Relaxed structures from a DFT study of these cases:
- the reaction Sc(Me2amd)* + F* + H(Me2amd)(g) → Sc(Me2amd)2* + HF(g) (Me2amd = N,N'-dimethylacetamidinate) at a top Sc atom (originally bonded to 5 F) on ScF3(100) at its fivefold site
- the reaction Sc(Me2amd)2* + F* → Sc vacancy + ScF(Me2amd)2(g) (Me2amd = N,N'-dimethylacetamidinate) at a top Sc atom (originally bonded to 5 F) on ScF3(100) at its fivefold site
- the reaction Sc* + 3 F* → Sc vacancy + ScF3(g) at a top Sc atom (originally bonded to 5 F) on ScF3(100) at its fivefold site
- the reaction Sc* + 3 F* + 2 H(Me2amd)(g) → Sc vacancy + ScF(Me2amd)2(g) + 2 HF(g) (Me2amd = N,N'-dimethylacetamidinate) at a top Sc atom (originally bonded to 5 F) on ScF3(100) at its fivefold site
- the etch reaction ScF3(s) + 2 H(Me2amd)(g) → ScF(Me2amd)2(g) + 2 HF(g) (Me2amd = N,N'-dimethylacetamidinate) of bulk ScF3 (Pm-3m)
- a top Sc atom (originally bonded to 5 F) carrying 1 Me2amd (the surface has 1 F fewer; Me2amd = N,N'-dimethylacetamidinate) on ScF3(100) at its fivefold site
- a top Sc atom (originally bonded to 5 F) carrying 2 Me2amd (the surface has 2 F fewer; Me2amd = N,N'-dimethylacetamidinate) on ScF3(100) at its fivefold site

They can include metastable forms and reference structures, such as a clean host or a free molecule. Learned potentials proposed many of the starting structures, and made any amorphous part.

A slab (C8F88H18N4Sc30), relaxed in r2SCAN+rVV10 with the first 35 atoms held:
148
Lattice="12.7155 0 0 0 12.7155 0 0 0 32.5" pbc="T T F"
F 8.837 1.39 6.002
F 1.21 3.934 6.002
F 6.298 6.477 6
F 11.379 9.02 6.001
F 3.749 11.561 6.002
Sc 8.912 1.263 7.825
Sc 1.282 3.806 7.824
Sc 6.368 6.349 7.822
Sc 11.455 8.892 7.823
Sc 3.825 11.435 7.824
F 10.866 0.598 7.906
F 0.639 1.844 7.917
F 3.237 3.141 7.907
F 5.725 4.387 7.915
F 8.323 5.684 7.906
F 10.812 6.931 7.918
F 0.694 8.227 7.903
F 3.183 9.474 7.919
F 5.78 10.771 7.904
F 8.268 12.017 7.918
F 4.487 0.663 8.087
F 6.963 1.904 8.101
F 9.573 3.205 8.089
F 12.049 4.447 8.099
F 1.943 5.748 8.091
F 4.419 6.989 8.096
F 7.029 8.292 8.088
F 9.506 9.533 8.1
F 12.117 10.835 8.087
F 1.877 12.076 8.102
Sc 0.005 0.001 8.293
Sc 5.091 2.544 8.293
Sc 10.177 5.087 8.293
Sc 2.548 7.63 8.292
Sc 7.634 10.173 8.293
F 1.295 3.696 9.963
F 6.415 6.25 9.967
F 11.525 8.773 9.965
F 3.932 11.308 9.964
F 8.95 1.197 10.093
F 12.622 0.208 10.194
F 5.074 2.626 10.205
F 10.135 5.216 10.208
F 2.474 7.771 10.21
F 7.507 10.291 10.206
F 1.887 12.026 11.837
Sc 1.283 3.806 11.912
Sc 6.358 6.342 11.918
Sc 11.441 8.908 11.913
F 12.04 10.835 11.926
Sc 3.81 11.433 11.907
F 4.403 0.641 12.034
F 3.201 3.231 12.042
F 1.847 5.749 11.982
F 4.421 6.931 12.026
F 6.917 8.274 12.029
F 9.501 9.465 11.961
Sc 8.915 1.265 12.137
F 9.494 3.219 12.096
F 5.78 4.422 12.143
F 12.076 4.397 12.067
F 6.957 1.848 12.155
F 0.715 1.894 12.246
F 8.285 5.794 12.172
F 10.879 6.995 12.19
F 0.644 8.326 12.222
F 3.233 9.515 12.198
F 8.319 12.034 12.215
Sc 0.017 12.709 12.225
F 10.862 0.675 12.265
Sc 5.088 2.532 12.251
Sc 10.179 5.088 12.258
Sc 2.537 7.623 12.267
Sc 7.621 10.167 12.255
F 5.712 10.851 12.27
F 1.431 3.946 13.983
F 6.282 6.336 13.992
F 11.363 9.147 13.981
F 3.533 11.593 13.965
F 8.887 1.323 14.136
F 4.872 2.572 14.213
F 10.258 5.095 14.21
F 2.578 7.521 14.236
F 7.698 9.991 14.205
F 0.255 12.447 14.166
F 10.802 0.628 15.665
F 7.009 1.856 15.765
Sc 1.378 3.803 15.887
Sc 6.369 6.314 15.904
Sc 11.404 8.952 15.887
Sc 3.697 11.455 15.864
F 0.768 1.907 15.968
F 10.808 7.077 15.991
F 5.57 10.803 15.997
F 7.01 8.156 16.123
F 3.117 9.581 16.134
F 8.122 12.089 16.114
Sc 12.6 0.051 16.193
F 4.341 0.586 16.218
F 9.738 3.144 16.152
F 12.242 4.417 16.226
F 8.234 5.658 16.202
F 0.561 8.281 16.152
Sc 8.922 1.267 16.33
Sc 5.212 2.457 16.269
F 5.727 4.453 16.283
Sc 10.245 5.089 16.299
F 1.967 5.655 16.283
F 4.513 6.971 16.276
F 9.557 9.554 16.349
Sc 7.552 10.165 16.29
Sc 2.533 7.624 16.364
F 12.055 10.786 16.362
F 3.198 3.164 16.456
F 1.878 12.063 16.47
F 10.388 5.406 18.119
F 7.232 10.009 18.108
N 9.815 0.177 18.227
N 12.112 0.552 18.165
F 2.499 7.706 18.204
H 1.394 1.142 18.263
N 5.768 2.121 18.255
N 8.087 2.383 18.274
H 3.737 1.66 18.396
H 10.126 2.848 18.428
H 7.787 12.397 18.415
C 10.985 0.202 18.828
C 0.576 0.905 18.947
C 6.925 2.41 18.894
C 9.233 2.867 19.047
C 8.695 12.371 19.01
C 4.576 1.878 19.061
H 8.845 11.33 19.303
H 9.103 3.898 19.375
H 0.934 0.104 19.601
H 0.405 1.796 19.564
H 4.691 1.006 19.715
H 4.279 2.732 19.68
H 8.5 0.251 19.909
H 9.441 2.241 19.922
C 11.148 12.559 20.287
C 6.806 2.765 20.359
H 11.869 11.746 20.392
H 6.159 3.637 20.481
H 11.556 0.696 20.833
H 7.756 2.979 20.831
H 10.224 12.259 20.765
H 6.331 1.945 20.9

A slab (C8F88H18N4Sc30), relaxed in r2SCAN+rVV10 with the first 35 atoms held:
148
Lattice="12.7155 0 0 0 12.7155 0 0 0 32.5" pbc="T T F"
F 8.837 1.39 6.002
F 1.21 3.934 6.002
F 6.298 6.477 6
F 11.379 9.02 6.001
F 3.749 11.561 6.002
Sc 8.912 1.263 7.825
Sc 1.282 3.806 7.824
Sc 6.368 6.349 7.822
Sc 11.455 8.892 7.823
Sc 3.825 11.435 7.824
F 10.866 0.598 7.906
F 0.639 1.844 7.917
F 3.237 3.141 7.907
F 5.725 4.387 7.915
F 8.323 5.684 7.906
F 10.812 6.931 7.918
F 0.694 8.227 7.903
F 3.183 9.474 7.919
F 5.78 10.771 7.904
F 8.268 12.017 7.918
F 4.487 0.663 8.087
F 6.963 1.904 8.101
F 9.573 3.205 8.089
F 12.049 4.447 8.099
F 1.943 5.748 8.091
F 4.419 6.989 8.096
F 7.029 8.292 8.088
F 9.506 9.533 8.1
F 12.117 10.835 8.087
F 1.877 12.076 8.102
Sc 0.005 0.001 8.293
Sc 5.091 2.544 8.293
Sc 10.177 5.087 8.293
Sc 2.548 7.63 8.292
Sc 7.634 10.173 8.293
F 1.273 3.72 9.969
F 6.43 6.218 9.968
F 11.571 8.819 9.968
F 3.892 11.351 10.035
F 8.908 1.218 10.053
F 12.678 0.093 10.205
F 5.121 2.712 10.193
F 10.082 5.162 10.208
F 2.454 7.753 10.212
F 7.533 10.316 10.197
Sc 1.265 3.805 11.921
Sc 6.357 6.364 11.913
F 6.91 8.288 11.95
Sc 11.45 8.892 11.917
F 9.517 9.448 11.898
F 4.391 0.694 12.02
F 3.204 3.283 11.995
F 1.801 5.746 12.022
F 4.41 6.891 11.986
F 10.908 6.958 12.036
Sc 3.827 11.437 12.044
F 1.878 11.99 12.025
F 10.861 0.721 12.115
Sc 8.916 1.264 12.076
F 9.443 3.239 12.123
F 12.044 4.355 12.085
F 12.006 10.817 12.099
F 6.943 1.846 12.192
F 0.74 1.882 12.185
Sc 5.082 2.556 12.181
F 5.824 4.436 12.205
Sc 10.168 5.095 12.249
F 8.281 5.823 12.233
F 3.267 9.49 12.24
Sc 7.647 10.162 12.235
F 8.35 12.031 12.203
Sc 2.54 7.62 12.275
F 0.654 8.342 12.262
F 5.768 10.864 12.254
Sc 0.01 12.707 12.263
F 1.348 3.844 14.029
F 6.25 6.513 14.004
F 11.223 8.829 14.004
F 3.777 11.631 14.045
F 8.982 1.29 14.065
F 4.72 2.769 14.151
F 10.333 5.279 14.213
F 2.599 7.397 14.227
F 7.842 9.815 14.164
F 0.021 12.654 14.212
F 6.896 1.889 15.599
F 8.2 12.118 15.627
F 9.711 3.122 15.725
F 5.709 10.685 15.809
Sc 1.303 3.785 15.945
Sc 6.367 6.439 15.906
Sc 11.368 8.83 15.916
Sc 5.116 2.572 16.03
F 8.224 5.722 16.048
F 3.115 9.514 15.994
F 10.814 0.673 16.08
F 0.519 8.159 16.108
Sc 3.81 11.427 16.136
F 1.905 12.09 16.128
F 4.475 0.742 16.213
Sc 8.867 1.285 16.172
F 0.678 1.942 16.238
Sc 10.159 4.962 16.24
Sc 7.626 10.308 16.173
F 12.036 10.671 16.199
F 5.75 4.513 16.32
F 1.93 5.625 16.292
F 4.513 6.973 16.328
Sc 2.519 7.633 16.342
Sc 12.693 12.662 16.321
F 12.168 4.451 16.376
F 7.03 8.232 16.415
F 9.549 9.494 16.388
F 3.196 3.211 16.452
F 10.758 6.969 16.466
H 6.513 1.273 17.867
N 7.962 2.795 17.885
F 4.092 11.393 17.975
N 9.008 0.199 18.144
N 7.61 11.052 18.143
N 9.596 4.415 18.202
F 2.447 7.656 18.186
F 12.697 12.634 18.176
H 10.378 1.784 18.29
H 5.867 2.892 18.338
H 6.035 9.682 18.263
C 6.741 2.203 18.395
C 8.472 3.786 18.595
H 11.27 5.545 18.728
C 8.416 11.916 18.779
C 9.966 0.987 18.914
C 6.753 10.164 18.93
H 10.818 0.392 19.244
C 10.299 5.273 19.153
H 9.777 6.211 19.374
H 7.309 9.374 19.449
H 6.779 1.922 19.453
H 6.721 4.353 19.713
H 6.142 10.71 19.651
H 9.508 1.478 19.782
C 7.792 4.227 19.873
H 10.508 4.762 20.097
H 8.189 5.163 20.252
C 8.659 11.752 20.261
H 9.732 11.715 20.457
H 7.907 3.472 20.655
H 8.2 10.858 20.665
H 8.273 12.614 20.811

A molecule (C8FH18N4Sc), relaxed in r2SCAN+rVV10:
32
C8FH18N4Sc
Sc 0.594 1.01 0.252
F 1.51 2.574 0.641
N -0.422 0.185 1.992
C -1.57 0.273 2.86
C 0.498 -0.765 2.131
C 0.464 -1.815 3.205
N 1.474 -0.724 1.225
C 2.538 -1.695 1.237
H -2.198 1.099 2.529
H -1.299 0.473 3.904
H -2.189 -0.633 2.842
H 1.416 -1.836 3.737
H 0.332 -2.801 2.755
H -0.337 -1.648 3.919
H 3.156 -1.635 2.142
H 2.174 -2.728 1.156
H 3.194 -1.515 0.387
N -1.102 1.355 -1.065
C -2.454 1.832 -1.197
C -0.449 0.847 -2.11
C -1.085 0.758 -3.467
N 0.786 0.433 -1.839
C 1.63 -0.168 -2.84
H -2.805 2.182 -0.227
H -2.541 2.674 -1.896
H -3.15 1.053 -1.534
H -1.97 0.118 -3.421
H -0.406 0.364 -4.216
H -1.427 1.745 -3.782
H 1.862 0.515 -3.666
H 2.577 -0.446 -2.38
H 1.199 -1.08 -3.271
